Relaxed structures: Fm-3m BaF2(111) on R3m KBrO3(11-20)

5 cells of BaF2(111) on 3 of KBrO3(11-20), with [10-1] along [1-10-1]; the film is strained by +0.9% and −1.4% in the plane and +0.3% along its normal. The learned potential PET-MAD placed the film on the substrate, for up to three pairs of terminations. DFT then relaxed up to 6 Å on each side of the interface, with the rest of the substrate held and the rest of the film rigid, and the same atoms of each slab alone.

The interface (30 Ba, 21 Br, 60 F, 21 K and 63 O atoms), relaxed in r2SCAN+rVV10:
195
Lattice="4.3237 0 0 1.761 18.8742 0 0 0 56" pbc="T T F"
O 2.73 4.865 7.529
O 3.317 11.157 7.529
O 3.904 17.448 7.529
Br 2.545 3.468 8.408
Br 3.132 9.759 8.408
Br 3.719 16.051 8.408
O 4.062 2.798 8.529
O 4.649 9.089 8.529
O 5.236 15.38 8.529
K 4.837 6.282 8.709
K 5.424 12.574 8.709
K 6.011 18.865 8.709
O 2.23 4.045 9.939
O 2.817 10.336 9.939
O 3.404 16.628 9.939
O 1.993 1.011 10.244
O 2.58 7.302 10.244
O 3.167 13.594 10.244
K 4.503 3.009 11.511
Br 2.72 6.272 11.549
K 5.09 9.3 11.511
Br 3.307 12.563 11.549
K 5.677 15.592 11.511
Br 3.894 18.855 11.549
O 4.341 5.88 11.554
O 4.928 12.171 11.554
O 5.515 18.462 11.554
O 1.963 0.98 12.872
O 2.55 7.272 12.872
O 3.137 13.563 12.872
O 2.257 4.126 13.192
O 2.844 10.417 13.192
O 3.431 16.709 13.192
O 4.053 2.724 14.508
Br 2.423 3.104 14.508
K 4.798 6.147 14.508
O 4.64 9.015 14.508
Br 3.01 9.396 14.508
K 5.385 12.439 14.508
O 5.227 15.307 14.508
Br 3.597 15.687 14.508
K 5.972 18.73 14.508
O 2.257 4.126 15.824
O 2.844 10.417 15.824
O 3.431 16.709 15.824
O 1.963 0.98 16.144
O 2.55 7.272 16.144
O 3.137 13.563 16.144
K 4.505 3.002 17.46
O 4.347 5.87 17.46
Br 2.717 6.25 17.46
K 5.092 9.293 17.46
O 4.934 12.161 17.46
Br 3.304 12.541 17.46
K 5.679 15.584 17.46
O 5.521 18.452 17.46
Br 3.891 18.833 17.46
O 1.963 0.98 18.776
O 2.55 7.272 18.776
O 3.137 13.563 18.776
O 2.257 4.126 19.096
O 2.844 10.417 19.096
O 3.431 16.709 19.096
O 4.053 2.724 20.412
Br 2.423 3.104 20.412
K 4.798 6.147 20.412
O 4.64 9.015 20.412
Br 3.01 9.396 20.412
K 5.385 12.439 20.412
O 5.227 15.307 20.412
Br 3.597 15.687 20.412
K 5.972 18.73 20.412
O 2.257 4.126 21.727
O 2.844 10.417 21.727
O 3.431 16.709 21.727
O 1.963 0.98 22.048
O 2.55 7.272 22.048
O 3.137 13.563 22.048
O 4.987 12.212 23.346
K 4.468 2.985 23.358
O 4.295 5.882 23.412
Br 2.673 6.268 23.376
K 5.114 9.29 23.366
Br 3.369 12.596 23.382
K 5.7 15.624 23.374
O 5.482 18.469 23.393
Br 3.856 18.843 23.371
O 1.904 0.96 24.695
O 2.487 7.299 24.67
O 3.279 13.678 24.654
O 2.27 3.921 24.866
O 2.877 10.302 24.89
O 3.5 16.682 25.007
K 4.61 6.42 26.249
O 4.747 9.156 26.337
K 1.323 12.81 26.328
K 5.829 18.712 26.277
Br 3.268 9.89 26.444
Br 3.673 15.859 26.443
Br 2.31 3.461 26.463
O 5.314 15.525 26.495
O 3.818 2.795 26.694
O 3.571 11.386 27.11
O 2.421 4.947 27.224
O 3.479 17.052 27.578
F 3.586 14.324 28.645
F 3.831 7.003 28.758
F 5.691 18.424 28.899
F 1.696 3.006 29.038
F 1.53 10.693 29.066
Ba 5.744 15.801 29.607
Ba 3.85 4.381 29.711
Ba 1.608 8.185 29.784
Ba 3.672 11.95 29.847
Ba 1.76 0.602 29.874
F 1.676 5.679 30.638
F 1.493 13.322 30.643
F 3.903 1.904 30.744
F 3.752 9.406 30.703
F 3.575 16.923 30.656
F 3.828 4.422 32.391
F 1.587 8.175 32.412
F 5.743 15.751 32.354
F 1.746 0.609 32.466
F 3.663 11.963 32.467
Ba 1.653 5.664 33.317
Ba 1.489 13.249 33.325
Ba 3.571 16.976 33.325
Ba 3.893 1.905 33.355
Ba 3.734 9.44 33.353
F 1.718 3.161 34.231
F 3.8 6.936 34.231
F 1.558 10.71 34.231
F 3.64 14.485 34.231
F 5.721 18.26 34.231
F 3.886 1.895 36.006
F 1.644 5.67 36.006
F 3.726 9.445 36.006
F 1.484 13.22 36.006
F 3.566 16.994 36.006
Ba 1.708 3.157 36.902
Ba 3.789 6.932 36.902
Ba 1.547 10.707 36.902
Ba 3.629 14.482 36.902
Ba 5.711 18.257 36.902
F 1.772 0.644 37.797
F 3.853 4.419 37.797
F 1.611 8.194 37.797
F 3.693 11.969 37.797
F 5.775 15.743 37.797
F 1.698 3.153 39.571
F 3.779 6.928 39.571
F 1.537 10.703 39.571
F 3.619 14.478 39.571
F 5.701 18.253 39.571
Ba 1.761 0.641 40.467
Ba 3.843 4.416 40.467
Ba 1.601 8.191 40.467
Ba 3.682 11.965 40.467
Ba 5.764 15.74 40.467
F 3.907 1.902 41.363
F 1.665 5.677 41.363
F 3.747 9.452 41.363
F 1.504 13.227 41.363
F 3.586 17.002 41.363
F 1.751 0.637 43.137
F 3.833 4.412 43.137
F 1.591 8.187 43.137
F 3.673 11.961 43.137
F 5.754 15.736 43.137
Ba 3.895 1.9 44.045
Ba 1.653 5.675 44.045
Ba 3.734 9.45 44.045
Ba 1.492 13.224 44.045
Ba 3.574 16.999 44.045
F 1.724 3.163 44.959
F 3.805 6.938 44.959
F 1.563 10.713 44.959
F 3.645 14.488 44.959
F 5.727 18.263 44.959
F 3.89 1.893 46.692
F 1.648 5.668 46.692
F 3.73 9.443 46.692
F 1.488 13.217 46.692
F 3.57 16.992 46.692
Ba 1.71 3.154 47.607
Ba 3.792 6.928 47.607
Ba 1.55 10.703 47.607
Ba 3.631 14.478 47.607
Ba 5.713 18.253 47.607
F 1.774 0.642 48.44
F 3.856 4.417 48.44
F 1.614 8.192 48.44
F 3.696 11.966 48.44
F 5.777 15.741 48.44

The strained slab of Fm-3m BaF2(111) alone (30 Ba and 60 F atoms), relaxed in r2SCAN+rVV10:
90
Lattice="4.3237 0 0 1.761 18.8742 0 0 0 33.6" pbc="T T F"
F 1.694 3.154 7.047
F 3.776 6.927 7.049
F 1.534 10.703 7.047
F 3.615 14.477 7.046
F 5.697 18.253 7.048
Ba 1.754 0.637 7.88
Ba 3.835 4.413 7.881
Ba 1.593 8.187 7.879
Ba 3.673 11.963 7.881
Ba 5.755 15.737 7.879
F 3.902 1.901 8.793
F 1.659 5.676 8.794
F 3.741 9.45 8.793
F 1.498 13.225 8.793
F 3.581 16.999 8.794
F 1.746 0.637 10.523
F 3.827 4.413 10.526
F 1.586 8.187 10.524
F 3.667 11.962 10.524
F 5.748 15.736 10.525
Ba 3.892 1.899 11.441
Ba 1.65 5.674 11.44
Ba 3.731 9.448 11.441
Ba 1.489 13.225 11.44
Ba 3.571 16.998 11.44
F 1.719 3.163 12.346
F 3.8 6.938 12.346
F 1.558 10.713 12.346
F 3.64 14.488 12.346
F 5.722 18.263 12.346
F 3.887 1.898 14.12
F 1.645 5.673 14.12
F 3.727 9.447 14.12
F 1.484 13.222 14.12
F 3.566 16.997 14.12
Ba 1.708 3.16 15.016
Ba 3.79 6.935 15.016
Ba 1.548 10.71 15.016
Ba 3.63 14.485 15.016
Ba 5.711 18.26 15.016
F 1.772 0.647 15.912
F 3.854 4.422 15.912
F 1.612 8.197 15.912
F 3.694 11.972 15.912
F 5.775 15.746 15.912
F 1.698 3.156 17.686
F 3.78 6.931 17.686
F 1.538 10.706 17.686
F 3.62 14.481 17.686
F 5.701 18.256 17.686
Ba 1.762 0.644 18.582
Ba 3.843 4.418 18.582
Ba 1.601 8.193 18.582
Ba 3.683 11.968 18.582
Ba 5.765 15.743 18.582
F 3.907 1.905 19.477
F 1.665 5.68 19.477
F 3.747 9.455 19.477
F 1.505 13.23 19.477
F 3.587 17.005 19.477
F 1.752 0.64 21.252
F 3.833 4.414 21.252
F 1.591 8.189 21.252
F 3.673 11.964 21.252
F 5.755 15.739 21.252
Ba 3.895 1.903 22.159
Ba 1.653 5.677 22.159
Ba 3.735 9.452 22.159
Ba 1.493 13.227 22.159
Ba 3.575 17.002 22.159
F 1.724 3.166 23.074
F 3.806 6.941 23.074
F 1.564 10.716 23.074
F 3.645 14.491 23.074
F 5.727 18.266 23.074
F 3.891 1.896 24.807
F 1.649 5.671 24.807
F 3.731 9.445 24.807
F 1.489 13.22 24.807
F 3.57 16.995 24.807
Ba 1.71 3.156 25.722
Ba 3.792 6.931 25.722
Ba 1.55 10.706 25.722
Ba 3.632 14.481 25.722
Ba 5.714 18.256 25.722
F 1.775 0.645 26.554
F 3.857 4.42 26.554
F 1.615 8.194 26.554
F 3.696 11.969 26.554
F 5.778 15.744 26.554
